Relaxed crystal structures

Al2CS (P-4m2), relaxed in r2SCAN:
{"group": "P-4m2", "cell": {"a": 3.443, "c": 5.131}, "sites": [["Al", "2g", 0, 0.5, 0.1885], ["C", "1a", 0, 0, 0], ["S", "1c", 0.5, 0.5, 0.5]]}

GaAlN2 (Pmc21), relaxed in r2SCAN:
{"group": "Pmc2_1", "cell": {"a": 3.145, "b": 5.438, "c": 5.093}, "sites": [["Ga", "2a", 0, 0.3317, 0], ["Al", "2b", 0.5, 0.8342, -0.0005], ["N", "2a", 0, 0.3266, 0.385], ["N", "2b", 0.5, 0.8404, 0.3712]]}
